Relaxed structures from a DFT study of interstitial Ir in SiO2 (P3221)

They can include metastable forms and reference structures, such as a clean host or a free molecule. Learned potentials proposed many of the starting structures, and made any amorphous part.

A periodic cell (IrO96Si48, charge +2, net moment 1 μB), relaxed in HSE06:
145
Lattice="-12.4556 4.3147 0 -2.4911 -12.9442 0 7.4733 4.3147 10.9336" pbc="T T T"
Si -13.624 -6.36 0.014
Si -8.652 -6.371 0.02
Si -3.708 -6.381 0.003
Si -11.156 -2.063 0.042
Si -6.213 -2.054 0.009
Si -6.223 -10.703 0.14
Si -8.64 2.15 0.089
O -12.206 2.593 0.63
O -4.74 -10.426 0.69
O -12.205 -6.107 0.709
O -7.231 -6.091 0.717
O -2.276 -6.111 0.681
O -4.807 -1.732 0.724
O -9.744 -1.798 0.759
O -7.254 2.327 0.87
O -2.319 -2.295 0.967
O -2.259 -11.16 1.082
O -4.759 -6.891 1.113
O -9.723 -6.838 1.134
O -12.243 -2.499 1.148
O -7.258 -2.548 1.129
O -9.787 1.685 1.112
O -4.726 1.848 1.331
Si -3.674 -10.896 1.812
Si -11.143 -6.586 1.842
Si -6.172 -6.587 1.824
Si -1.231 -6.578 1.816
Si -3.711 -2.184 1.803
Si -11.197 2.046 1.794
Si -8.667 -2.275 1.854
Si -6.173 2.006 2.023
O 0.654 -3.607 2.439
O -11.654 -7.954 2.517
O -1.695 -7.962 2.496
O -6.711 -7.931 2.531
O -4.145 -3.575 2.496
O -1.663 0.658 2.46
O -9.141 -3.636 2.578
O -6.544 0.643 2.805
O -3.544 -9.767 2.946
O -5.984 -5.43 2.935
O -1.175 -5.418 2.937
O 1.424 -1.126 2.91
O -11.01 -5.449 2.977
O -8.513 -1.114 2.962
O -3.541 -1.09 2.968
O -6.109 3.237 3.061
Si -2.605 -8.653 3.633
Si -5.044 -4.321 3.612
Si -0.238 -4.291 3.596
Si -2.582 0.026 3.627
Si -10.101 4.293 3.63
Si -7.604 -8.608 3.688
Si -10.1 -4.321 3.672
Si -7.622 -0.061 3.78
O -3.548 -7.549 4.332
O -11.069 -3.216 4.339
O -1.141 -3.172 4.311
O 1.403 1.077 4.322
O -3.508 1.159 4.292
O -8.508 -7.487 4.421
O -6.025 -3.284 4.392
O -8.58 1.054 4.423
O -1.663 -9.335 4.749
O -4.085 -4.995 4.719
O 0.72 -4.985 4.695
O -9.178 -4.972 4.844
O -1.639 -0.635 4.754
O -9.177 3.599 4.754
O -4.137 3.672 4.786
O -6.867 -0.854 4.994
Si -3.618 -6.366 5.414
Si 1.229 -6.329 5.39
Si -1.207 -2.026 5.443
Si 1.289 2.23 5.442
Si -3.65 2.281 5.439
Si -8.683 -6.346 5.522
Si -8.691 2.256 5.496
Si -6.245 -2.215 5.556
O -9.755 -1.671 6.011
O -2.2 -6.135 6.128
O 2.734 2.469 6.129
O 0.212 -1.855 6.176
O -7.249 2.524 6.166
O -2.24 2.527 6.165
O -7.253 -6.056 6.274
O -4.917 -1.95 6.391
O -2.317 -2.459 6.528
O -4.74 1.776 6.515
O -4.695 -6.778 6.561
O 0.287 -6.784 6.618
O 2.717 -2.495 6.64
O 0.244 1.782 6.583
O -7.401 -2.807 6.668
O -7.226 6.161 6.681
Si -8.816 -2.077 7.206
Si -6.138 2.082 7.242
Si -6.096 -6.592 7.275
Si -1.171 -6.565 7.289
Si 1.274 -2.269 7.317
Si 3.742 2.008 7.286
Si -1.179 2.061 7.284
Si -3.66 -2.252 7.359
O -1.629 -7.932 8.002
O 2.946 -7.684 8.027
O 0.834 -3.644 8.041
O -6.587 0.744 8.016
O -1.673 0.716 8.018
O 3.285 0.653 8.002
O -3.954 -3.641 8.144
O -4.056 5.056 8.072
O 3.944 -5.286 8.282
Ir -7.711 -4.253 8.287
O -5.964 3.265 8.323
O -1.096 -5.396 8.393
O -5.942 -5.33 8.394
O -3.553 -1.067 8.428
O 1.364 -1.097 8.422
O -1.05 3.242 8.374
O 3.792 3.19 8.421
Si -0.131 -4.338 9.131
Si -2.595 0.021 9.139
Si 2.325 -0.016 9.124
Si -7.553 0.062 9.091
Si -5.044 4.3 9.114
Si -0.108 4.32 9.097
Si 2.14 -8.637 9.15
Si -4.897 -4.311 9.229
O -5.983 -3.261 9.839
O 3.929 -3.212 9.811
O 1.426 1.122 9.817
O -6.017 5.392 9.8
O -1.043 5.437 9.794
O -1.045 -3.238 9.861
O -3.546 1.099 9.861
O 5.998 3.618 9.867
O 1.313 -7.709 10.105
O 0.772 -5.124 10.219
O -6.662 -0.749 10.158
O -1.665 -0.702 10.235
O 3.256 -0.708 10.243
O -4.15 3.614 10.249
O 0.779 3.627 10.245
O -4.097 -5.056 10.371
Si 6.327 2.269 10.855

A periodic cell (IrO96Si48, charge +1, net moment 2 μB), relaxed in HSE06:
145
Lattice="-12.4556 4.3147 0 -2.4911 -12.9442 0 7.4733 4.3147 10.9336" pbc="T T T"
Si -8.66 2.259 0.021
Si -6.226 -10.747 0.092
Si -6.139 -2.021 0.055
O -12.155 -6.092 0.649
O -7.233 -6.051 0.642
O -9.726 -1.884 0.612
O -2.28 -6.145 0.718
O -12.198 2.512 0.681
O -7.239 2.528 0.74
O -4.783 -10.487 0.755
O -4.725 -1.756 0.787
O -4.778 -6.952 0.983
O -2.212 -11.01 1.056
O -9.693 -6.825 1.128
O -12.226 -2.53 1.091
O -2.221 -2.548 1.119
O -9.713 1.79 1.147
O -7.222 -2.468 1.169
O -4.776 1.738 1.245
Si -6.163 -6.592 1.722
Si -3.614 -10.834 1.802
Si -11.133 -6.569 1.803
Si -1.185 -6.585 1.814
Si -8.7 -2.288 1.78
Si -3.612 -2.226 1.846
Si -11.151 2.059 1.821
Si -6.217 2.059 1.884
O -6.739 -7.914 2.442
O -11.65 -7.93 2.496
O -1.635 -7.943 2.549
O -9.139 -3.648 2.515
O 0.825 -3.62 2.524
O -1.434 0.705 2.538
O -4.106 -3.531 2.633
O -6.778 0.699 2.596
O -5.911 -5.453 2.831
O -3.545 -9.692 2.933
O -11.026 -5.426 2.935
O -1.054 -5.413 2.912
O -8.705 -1.09 2.878
O 1.418 -1.088 2.928
O -3.379 -1.003 2.907
O -6.059 3.201 3.01
Si -7.597 -8.592 3.62
Si -5.063 -4.354 3.628
Si -10.085 -4.327 3.637
Si -0.115 -4.323 3.627
Si -7.794 -0.027 3.636
Si -2.356 0.021 3.635
Si -10.087 4.326 3.622
Si -2.587 -8.616 3.659
O -6.117 -3.341 4.322
O -11.012 -3.209 4.329
O -1.051 -3.216 4.331
O 1.443 1.109 4.348
O -8.521 -7.526 4.383
O -3.53 -7.515 4.356
O -8.65 1.053 4.436
O -3.275 1.199 4.372
Ir -5.065 0.144 4.557
O -6.875 -0.879 4.741
O -9.151 3.616 4.73
O -4.06 3.702 4.677
O -1.68 -9.327 4.784
O -9.156 -5.01 4.765
O -4.162 -5.012 4.782
O 0.799 -5.016 4.757
O -1.521 -0.688 4.791
Si -8.668 -6.36 5.491
Si -3.672 -6.376 5.486
Si 1.282 -6.382 5.454
Si -6.314 -2.264 5.478
Si -1.171 -2.107 5.486
Si -8.69 2.283 5.494
Si 1.316 2.255 5.476
Si -3.553 2.422 5.477
O -7.216 2.533 6.103
O -7.24 -6.087 6.185
O -2.259 -6.108 6.201
O -4.915 -1.89 6.206
O -9.763 -1.776 6.18
O 2.738 2.521 6.178
O -2.177 2.679 6.235
O 0.204 -1.922 6.282
O -2.363 -2.525 6.48
O -4.69 1.904 6.517
O 0.223 -6.87 6.565
O -4.751 -6.839 6.589
O -7.367 -2.72 6.575
O 0.255 1.776 6.599
O -7.236 6.124 6.618
O 2.75 -2.435 6.672
Si -6.148 2.099 7.229
Si -6.173 -6.573 7.293
Si -1.179 -6.581 7.299
Si -8.74 -2.287 7.312
Si -3.74 -2.299 7.267
Si 3.782 2.042 7.31
Si -1.142 2.076 7.333
Si 1.317 -2.273 7.392
O -6.591 0.69 7.868
O -1.725 0.706 7.944
O -1.66 -7.936 8.022
O -4.157 -3.666 7.994
O 3.284 0.667 7.986
O -4.167 4.991 7.966
O 3.168 -7.904 8.057
O 0.936 -3.653 8.13
O -3.591 -1.101 8.325
O -6.042 -5.439 8.433
O -1.012 -5.413 8.395
O 4 -5.417 8.359
O -6.043 3.219 8.373
O 1.383 -1.077 8.471
O -0.979 3.166 8.502
O 3.879 3.166 8.464
Si -7.509 0.019 9.021
Si -5.099 -4.335 9.125
Si -2.654 -0.009 9.058
Si 2.368 0.011 9.142
Si -5.1 4.314 9.092
Si 2.294 -8.658 9.176
Si -0.094 -4.342 9.166
Si -0.073 4.321 9.164
O 4.016 -3.183 9.713
O -6.022 -3.201 9.796
O -1.056 -3.223 9.811
O -3.616 1.079 9.75
O -6.034 5.417 9.795
O -1.037 5.416 9.845
O 1.338 -7.602 9.924
O 1.479 1.139 9.874
O -6.541 -0.645 10.123
O -1.727 -0.712 10.173
O 3.319 -0.698 10.235
O -4.172 3.606 10.202
O 0.748 -5.07 10.334
O -4.166 -5.01 10.251
O 5.783 3.614 10.251
O 0.874 3.671 10.297
Si 3.807 -2.09 10.88
Si -6.105 -2.001 10.87
Si -1.193 -2.045 10.905
Si -3.705 2.224 10.883
Si 6.303 2.248 10.922

A periodic cell (IrO96Si48, net moment 1 μB), relaxed in HSE06:
145
Lattice="-12.4556 4.3147 0 -2.4911 -12.9442 0 7.4733 4.3147 10.9336" pbc="T T T"
Si -13.671 -6.371 0.019
Si -8.642 -6.373 0.003
Si -3.706 -6.385 0.006
Si -11.168 -2.097 0.042
Si -6.104 -2.118 0.009
Si -1.292 -2.194 0.198
O -2.235 -6.192 0.619
O -4.739 -10.394 0.747
O -12.248 -6.045 0.697
O -9.733 -1.817 0.714
O -12.266 2.516 0.716
O -7.221 2.631 0.656
O -7.244 -6.108 0.755
O -4.687 -1.966 0.756
O -4.741 1.759 0.973
O -9.759 -6.809 1.083
O -7.225 -2.527 1.096
O -9.734 1.853 1.079
O -2.258 -11.151 1.15
O -4.738 -6.771 1.184
O -12.22 -2.554 1.179
O -2.199 -2.813 1.384
Si -6.135 2.062 1.708
Si -1.219 -6.564 1.809
Si -11.167 -6.519 1.807
Si -8.641 -2.269 1.812
Si -11.156 2.088 1.805
Si -3.684 -10.876 1.858
Si -6.179 -6.57 1.874
Si -3.655 -2.365 1.933
O -6.721 0.695 2.313
O -6.632 -7.96 2.547
O -11.654 -7.893 2.489
O -9.108 -3.633 2.526
O 0.817 -3.591 2.508
O -1.713 -7.872 2.603
O -1.679 0.714 2.573
O -4.212 -3.661 2.698
O -1.176 -5.307 2.806
O -11.022 -5.372 2.931
O -8.508 -1.11 2.926
O 1.441 -1.069 2.917
O -5.953 3.131 2.9
O -3.536 -9.721 2.974
O -6.1 -5.446 3.028
O -3.525 -1.12 2.957
Si -0.228 -4.247 3.55
Si -7.54 0.028 3.525
Si -7.579 -8.677 3.637
Si -10.062 4.337 3.621
Si -2.621 -8.619 3.705
Si -10.045 -4.307 3.652
Si -2.627 0.011 3.668
Si -5.172 -4.36 3.769
O -8.585 -7.608 4.305
O -1.127 -3.122 4.269
O -8.438 1.113 4.302
O -10.925 -3.18 4.387
O -3.58 1.108 4.367
O 1.476 1.116 4.36
O -3.592 -7.572 4.458
O -6.106 -3.25 4.466
O -6.441 -0.615 4.514
O -9.1 -5.07 4.714
O 0.603 -5.02 4.667
O -9.1 3.622 4.697
O -1.656 -9.316 4.791
O -1.701 -0.637 4.82
O -4.182 3.619 4.805
O -4.264 -5.066 4.9
Si -8.674 -6.449 5.421
Si 1.27 -6.269 5.405
Si -6.139 -1.926 5.386
Si -8.632 2.261 5.418
Si -1.205 -2.03 5.451
Si -3.696 2.249 5.502
Si 1.322 2.258 5.487
Si -3.699 -6.412 5.57
O -9.803 -1.339 5.969
O -7.192 -6.275 6.08
O 0.232 -1.807 6.133
O -4.728 -1.728 6.138
O -2.259 -6.127 6.219
O -7.232 2.532 6.167
O -2.272 2.526 6.207
O 2.727 2.531 6.22
O 2.726 -2.516 6.505
O -7.316 -2.108 6.454
O 0.265 -6.775 6.564
O -2.259 -2.528 6.573
O -4.759 1.789 6.628
O 0.225 1.76 6.56
O -7.24 6.086 6.561
O -4.72 -6.861 6.754
Si -8.804 -1.963 7.07
Si 1.313 -2.269 7.239
Si -6.21 -6.64 7.301
Si -1.144 -6.569 7.304
Si -3.682 -2.225 7.256
Si -1.177 2.047 7.294
Si -6.195 2.065 7.308
Si 3.813 2.051 7.318
O 2.95 -7.701 7.389
O -4.233 -3.592 7.929
O 0.82 -3.627 7.945
O -1.605 -7.94 8.015
O -6.714 0.718 8.021
O -1.691 0.697 8.003
O 3.325 0.654 7.966
O -4.207 5.034 8.126
Ir -7.992 -4.295 8.191
O -1.04 -5.413 8.423
O -6.154 -5.345 8.368
O 3.766 -5.316 8.356
O -3.54 -1.117 8.415
O 1.454 -1.128 8.369
O -6.075 3.224 8.421
O -0.974 3.188 8.415
O 3.951 3.147 8.478
Si -5.067 -4.305 9.089
Si -0.071 -4.318 9.098
Si -7.681 0.002 9.098
Si -2.604 -0.008 9.124
Si 2.388 -0.028 9.083
Si -0.015 4.267 9.131
Si -5.166 4.294 9.2
Si 2.505 -8.816 9.267
O 1.633 -7.517 9.745
O -0.995 -3.22 9.835
O 3.835 -3.249 9.849
O 1.444 1.058 9.802
O -6.003 -3.283 9.898
O -3.56 1.063 9.856
O -0.974 5.317 9.889
O -6.118 5.361 9.932
O -4.118 -5.11 10.069
O 0.899 -5.017 10.174
O -6.741 -0.77 10.163
O -1.639 -0.7 10.211
O 3.311 -0.712 10.216
O 0.952 3.577 10.22
O -4.214 3.574 10.279
O 5.361 3.422 10.702
Si 1.382 -6.396 10.859
Si -1.147 6.544 10.91

A periodic cell (IrO96Si48, charge +2, net moment 1 μB), relaxed in DD-r2SCAN (41.7% exact exchange):
145
Lattice="-12.2604 4.2471 0 -2.4521 -12.7414 0 7.3562 4.2471 10.7833" pbc="T T T"
Si -13.368 -6.236 0.002
Si -8.49 -6.24 0.006
Si -10.948 -2.006 0.035
Si -6.102 -10.491 0.127
Si -8.467 2.133 0.084
O -4.6 -10.255 0.609
O -7.049 -6.003 0.648
O -2.168 -6.002 0.619
O -4.654 -1.703 0.648
O -11.956 2.548 0.567
O -11.949 -5.994 0.67
O -9.514 -1.78 0.691
O -7.064 2.284 0.811
O -2.213 -2.282 1.018
O -2.161 -10.993 1.081
O -4.612 -6.772 1.126
O -9.504 -6.726 1.149
O -9.571 1.656 1.129
O -11.98 -2.453 1.171
O -7.065 -2.506 1.152
O -4.575 1.843 1.352
Si -3.588 -10.741 1.758
Si -10.934 -6.499 1.815
Si -6.044 -6.505 1.784
Si -1.18 -6.488 1.779
Si -8.493 -2.261 1.82
Si -3.629 -2.168 1.777
Si -10.998 1.995 1.754
Si -6.035 1.96 1.993
O -11.473 -7.864 2.441
O -1.671 -7.872 2.409
O -6.604 -7.848 2.447
O 0.632 -3.584 2.358
O -4.105 -3.547 2.43
O -1.658 0.619 2.362
O -8.997 -3.617 2.502
O -6.431 0.595 2.726
O -3.498 -9.645 2.911
O -5.911 -5.383 2.92
O -1.176 -5.363 2.92
O -8.391 -1.129 2.945
O 1.386 -1.139 2.887
O -10.836 -5.401 2.976
O -3.51 -1.094 2.95
O -6.021 3.161 3.05
Si -0.257 -4.212 3.532
Si -7.492 -8.461 3.628
Si -2.577 -8.512 3.561
Si -9.947 -4.245 3.62
Si -4.997 -4.249 3.561
Si -2.56 0.043 3.555
Si -9.958 4.23 3.568
Si -7.508 -0.055 3.719
O -3.502 -7.381 4.212
O -10.906 -3.118 4.232
O -1.143 -3.066 4.195
O 1.361 1.103 4.209
O -3.463 1.197 4.181
O -8.375 -7.312 4.311
O -5.97 -3.196 4.293
O -8.446 1.088 4.309
O -1.654 -9.145 4.705
O -4.05 -4.873 4.691
O 0.681 -4.855 4.658
O -1.619 -0.565 4.698
O -9.049 3.59 4.718
O -9.035 -4.836 4.816
O -4.078 3.67 4.752
O -6.763 -0.794 4.952
Si -3.542 -6.244 5.326
Si 1.218 -6.197 5.305
Si -1.159 -1.951 5.346
Si -8.517 -6.213 5.442
Si -8.527 2.249 5.41
Si 1.288 2.22 5.351
Si -3.564 2.279 5.353
Si -6.142 -2.157 5.476
O -9.572 -1.618 5.894
O -2.117 -6.03 6
O 0.276 -1.807 6.026
O 2.745 2.432 5.989
O -7.078 2.498 6.039
O -2.14 2.499 6.032
O -7.086 -5.946 6.17
O -4.793 -1.926 6.261
O -4.565 -6.698 6.489
O 0.325 -6.679 6.544
O -2.212 -2.395 6.463
O -4.602 1.755 6.452
O 0.298 1.754 6.518
O -7.262 -2.751 6.589
O 2.734 -2.462 6.57
O -7.062 6.074 6.612
Si -8.681 -2.05 7.099
Si -6.017 2.021 7.134
Si -5.965 -6.519 7.176
Si -1.138 -6.483 7.179
Si 1.279 -2.25 7.194
Si -3.573 -2.242 7.249
Si -1.137 2.004 7.175
Si 3.702 1.962 7.168
O -1.623 -7.851 7.843
O 3.223 0.609 7.843
O -6.501 0.671 7.835
O 2.886 -7.595 7.873
O 0.796 -3.622 7.867
O -1.667 0.659 7.851
O -4.013 4.925 7.913
O -3.877 -3.644 7.975
O 3.849 -5.243 8.218
Ir -7.594 -4.226 8.173
O -1.091 -5.357 8.312
O -5.833 -5.299 8.319
O 1.334 -1.118 8.326
O -5.885 3.146 8.262
O -1.048 3.142 8.297
O 3.703 3.115 8.314
O -3.508 -1.104 8.357
Si 2.069 -8.492 9.013
Si -0.151 -4.257 8.99
Si -2.572 0.022 9.006
Si 2.274 -0.012 8.985
Si -7.447 0.063 8.955
Si -4.981 4.222 8.989
Si -0.122 4.25 8.965
Si -4.8 -4.252 9.097
O 3.869 -3.104 9.625
O 1.384 1.144 9.631
O -5.944 5.334 9.624
O -1.04 5.39 9.617
O -5.859 -3.169 9.658
O -1.056 -3.129 9.66
O -3.509 1.127 9.674
O 5.866 3.582 9.756
O 1.248 -7.525 9.913
O -6.557 -0.692 10.045
O 0.746 -4.967 10.116
O -1.645 -0.632 10.132
O 3.197 -0.644 10.129
O -4.086 3.607 10.148
O 0.758 3.613 10.135
O -4.012 -4.935 10.269
Si 6.242 2.244 10.703
Si 3.742 -1.997 10.775
Si 1.273 2.248 10.78

A periodic cell (IrO96Si48, charge +1, net moment 2 μB), relaxed in DD-r2SCAN (41.7% exact exchange):
145
Lattice="-12.2604 4.2471 0 -2.4521 -12.7414 0 7.3562 4.2471 10.7833" pbc="T T T"
Si -8.516 2.252 0.019
Si -6.133 -10.554 0.105
Si -6.03 -1.956 0.064
O -11.916 -5.987 0.599
O -7.08 -5.953 0.591
O -9.529 -1.858 0.551
O -11.962 2.483 0.633
O -4.675 -10.313 0.71
O -2.194 -6.041 0.668
O -7.084 2.493 0.692
O -4.608 -1.708 0.755
O -4.659 -6.851 0.99
O -2.13 -10.816 1.071
O -9.5 -6.715 1.144
O -11.985 -2.492 1.113
O -2.139 -2.501 1.144
O -7.07 -2.421 1.194
O -9.518 1.766 1.169
O -4.667 1.706 1.28
Si -6.058 -6.519 1.685
Si -8.562 -2.274 1.747
Si -3.544 -10.678 1.772
Si -10.95 -6.486 1.775
Si -1.153 -6.504 1.789
Si -3.541 -2.202 1.833
Si -10.967 2.01 1.795
Si -6.124 2.007 1.865
O -11.494 -7.845 2.421
O -6.665 -7.837 2.355
O -9.024 -3.634 2.438
O 0.788 -3.603 2.447
O -1.418 0.648 2.45
O -1.638 -7.862 2.473
O -6.715 0.659 2.538
O -4.07 -3.51 2.561
O -5.841 -5.423 2.828
O -3.514 -9.586 2.938
O -10.882 -5.381 2.931
O -1.063 -5.37 2.914
O -8.624 -1.108 2.859
O 1.366 -1.108 2.927
O -3.337 -1.02 2.927
O -6.001 3.122 3.006
Si -7.507 -8.453 3.562
Si -2.573 -8.48 3.611
Si -9.958 -4.257 3.584
Si -5.017 -4.294 3.577
Si -0.139 -4.253 3.576
Si -7.724 -0.036 3.588
Si -2.313 0.032 3.589
Si -9.959 4.263 3.572
O -6.07 -3.272 4.225
O -10.872 -3.117 4.227
O -1.058 -3.121 4.232
O 1.392 1.14 4.25
O -8.411 -7.36 4.283
O -3.503 -7.356 4.258
O -3.214 1.224 4.284
O -8.552 1.071 4.354
Ir -5.001 0.161 4.481
O -4.01 3.691 4.631
O -9.039 -4.882 4.737
O 0.765 -4.892 4.73
O -6.812 -0.852 4.701
O -9.036 3.605 4.705
O -1.673 -9.132 4.76
O -4.125 -4.892 4.756
O -1.487 -0.627 4.763
Si -3.604 -6.254 5.411
Si 1.274 -6.259 5.376
Si -8.521 -6.232 5.415
Si -6.226 -2.226 5.398
Si -1.128 -2.05 5.411
Si 1.309 2.248 5.403
Si -8.542 2.274 5.425
Si -3.465 2.421 5.398
O -9.559 -1.749 6.049
O -7.057 2.505 5.977
O -7.08 -5.983 6.061
O -2.175 -6.013 6.074
O -4.805 -1.87 6.063
O 2.745 2.486 6.056
O -2.084 2.664 6.123
O 0.262 -1.901 6.159
O -2.28 -2.477 6.427
O 0.271 -6.76 6.515
O -4.631 -6.732 6.54
O -7.209 -2.693 6.536
O 0.303 1.749 6.549
O -4.567 1.899 6.453
O 2.765 -2.394 6.633
O -7.076 6.033 6.566
Si -6.032 2.059 7.122
Si -6.066 -6.486 7.193
Si -1.148 -6.501 7.198
Si -8.598 -2.269 7.215
Si -3.679 -2.283 7.156
Si -1.107 2.029 7.237
Si 3.736 1.993 7.212
Si 1.319 -2.26 7.302
O -6.5 0.647 7.707
O -4.118 -3.648 7.845
O 3.21 0.622 7.843
O -1.726 0.665 7.792
O -4.129 4.879 7.819
O -1.658 -7.854 7.875
O 3.076 -7.81 7.916
O 0.907 -3.638 7.998
O -3.573 -1.113 8.234
O -1.028 -5.367 8.319
O 3.912 -5.355 8.278
O -5.978 3.136 8.293
O -5.978 -5.388 8.354
O 1.34 -1.092 8.396
O -0.984 3.077 8.432
O 3.787 3.079 8.389
Si -7.41 0.034 8.882
Si -2.648 -0.004 8.924
Si -5.049 -4.26 8.997
Si -0.124 -4.274 9.047
Si 2.305 0.02 9.021
Si -5.051 4.254 8.967
Si -0.099 4.258 9.042
Si 2.218 -8.516 9.059
O 3.937 -3.076 9.526
O -5.952 -3.1 9.618
O -1.072 -3.13 9.633
O -3.596 1.106 9.571
O -5.968 5.38 9.625
O 1.434 1.171 9.71
O -1.05 5.376 9.67
O 1.273 -7.44 9.763
O -6.453 -0.575 10.008
O -4.129 -4.884 10.146
O -1.731 -0.656 10.061
O 3.247 -0.636 10.137
O -4.134 3.596 10.099
O 0.695 -4.948 10.245
O 5.662 3.605 10.152
O 0.837 3.667 10.199
Si -1.17 -1.986 10.749
Si 3.764 -2.029 10.723
Si -5.993 -1.932 10.711
Si -3.64 2.213 10.727
Si 6.214 2.243 10.773

A periodic cell (IrO96Si48, net moment 1 μB), relaxed in DD-r2SCAN (41.7% exact exchange):
145
Lattice="-12.2604 4.2471 0 -2.4521 -12.7414 0 7.3562 4.2471 10.7833" pbc="T T T"
Si -13.434 -6.253 0.009
Si -8.503 -6.248 0.01
Si -3.629 -6.243 0.004
Si -10.985 -2.016 0.037
Si -6.016 -2.047 0.008
Si -8.474 2.223 0
Si -1.283 -2.089 0.146
O -2.156 -6.062 0.585
O -11.999 -5.971 0.65
O -12.055 2.51 0.649
O -7.057 2.549 0.646
O -4.607 -10.21 0.69
O -7.08 -6.013 0.694
O -4.597 -1.912 0.72
O -9.544 -1.754 0.671
O -4.602 1.73 1.038
O -9.549 -6.713 1.13
O -7.087 -2.495 1.112
O -9.562 1.818 1.099
O -2.175 -10.985 1.153
O -4.614 -6.662 1.194
O -11.985 -2.499 1.192
O -2.14 -2.727 1.347
Si -6.013 1.992 1.723
Si -3.61 -10.73 1.821
Si -10.978 -6.455 1.793
Si -6.065 -6.486 1.837
Si -1.188 -6.483 1.782
Si -8.507 -2.246 1.788
Si -11.002 2.043 1.763
Si -3.596 -2.337 1.895
O -6.609 0.631 2.297
O -11.498 -7.823 2.429
O -9.015 -3.609 2.445
O 0.738 -3.568 2.409
O -6.541 -7.876 2.466
O -1.699 -7.82 2.488
O -1.682 0.659 2.48
O -4.157 -3.65 2.606
O -1.182 -5.296 2.848
O -10.88 -5.34 2.937
O -8.396 -1.131 2.933
O 1.369 -1.092 2.908
O -5.885 3.047 2.92
O -3.501 -9.621 2.97
O -6.033 -5.393 3.008
O -3.502 -1.142 2.961
Si -0.253 -4.182 3.507
Si -7.463 0.031 3.504
Si -7.47 -8.536 3.588
Si -2.599 -8.485 3.63
Si -9.924 -4.238 3.6
Si -2.609 0.013 3.609
Si -9.958 4.268 3.572
Si -5.121 -4.28 3.701
O -8.442 -7.433 4.216
O -1.139 -3.043 4.189
O -8.367 1.15 4.196
O 1.394 1.147 4.245
O -3.543 -7.383 4.305
O -10.799 -3.094 4.285
O -6.037 -3.137 4.336
O -3.544 1.13 4.271
O 0.617 -4.869 4.64
O -6.414 -0.546 4.563
O -8.972 -4.933 4.687
O -9.023 3.612 4.691
O -1.659 -9.116 4.76
O -1.679 -0.582 4.77
O -4.117 3.61 4.771
O -4.24 -4.936 4.867
Si -8.512 -6.309 5.349
Si 1.249 -6.149 5.333
Si -6.064 -1.889 5.339
Si -8.505 2.252 5.349
Si -1.17 -1.968 5.373
Si -3.622 2.237 5.424
Si 1.305 2.253 5.4
Si -3.635 -6.285 5.462
O -9.618 -1.377 5.912
O -7.041 -6.131 6
O 0.276 -1.774 6.015
O -7.084 2.498 6.037
O -2.201 -6.01 6.093
O -4.643 -1.723 6.051
O -2.19 2.48 6.09
O 2.736 2.487 6.06
O -7.197 -2.146 6.421
O 0.275 -6.663 6.492
O -2.182 -2.461 6.515
O 2.727 -2.489 6.472
O 0.275 1.747 6.516
O -7.074 5.999 6.501
O -4.607 -6.812 6.635
O -4.648 1.768 6.564
Si -8.673 -2 7.037
Si -6.073 -6.579 7.196
Si -1.138 -6.479 7.2
Si 1.301 -2.251 7.151
Si -3.611 -2.207 7.168
Si -6.097 2.011 7.198
Si -1.144 1.995 7.202
Si 3.763 2.013 7.198
O 2.865 -7.639 7.407
O -4.135 -3.584 7.805
O 0.778 -3.603 7.819
O 3.251 0.629 7.823
O -1.622 -7.851 7.86
O -1.673 0.642 7.866
O -6.638 0.658 7.853
O -4.172 4.891 7.95
Ir -7.802 -4.323 8.096
O -5.978 -5.352 8.309
O -1.058 -5.364 8.344
O 3.698 -5.297 8.316
O -3.517 -1.123 8.339
O 1.406 -1.133 8.291
O -6.022 3.126 8.344
O -1.003 3.106 8.344
O 3.859 3.104 8.348
Si -4.965 -4.24 8.983
Si -0.114 -4.244 8.983
Si -7.573 0.006 8.98
Si -2.593 0.003 9.006
Si 2.324 -0.007 8.957
Si -0.063 4.217 9.004
Si 2.435 -8.608 9.071
Si -5.128 4.233 9.062
O 1.562 -7.336 9.581
O 1.393 1.105 9.625
O -5.932 -3.185 9.691
O -1.033 -3.121 9.658
O 3.771 -3.138 9.673
O -3.526 1.112 9.678
O -6.06 5.337 9.733
O -1.005 5.311 9.694
O -4.038 -4.931 10.047
O 0.83 -4.884 10.1
O -6.631 -0.7 10.069
O -1.657 -0.641 10.13
O 3.234 -0.641 10.112
O 0.885 3.583 10.127
O -4.185 3.58 10.174
O 5.245 3.446 10.524
Si 1.366 -6.259 10.726
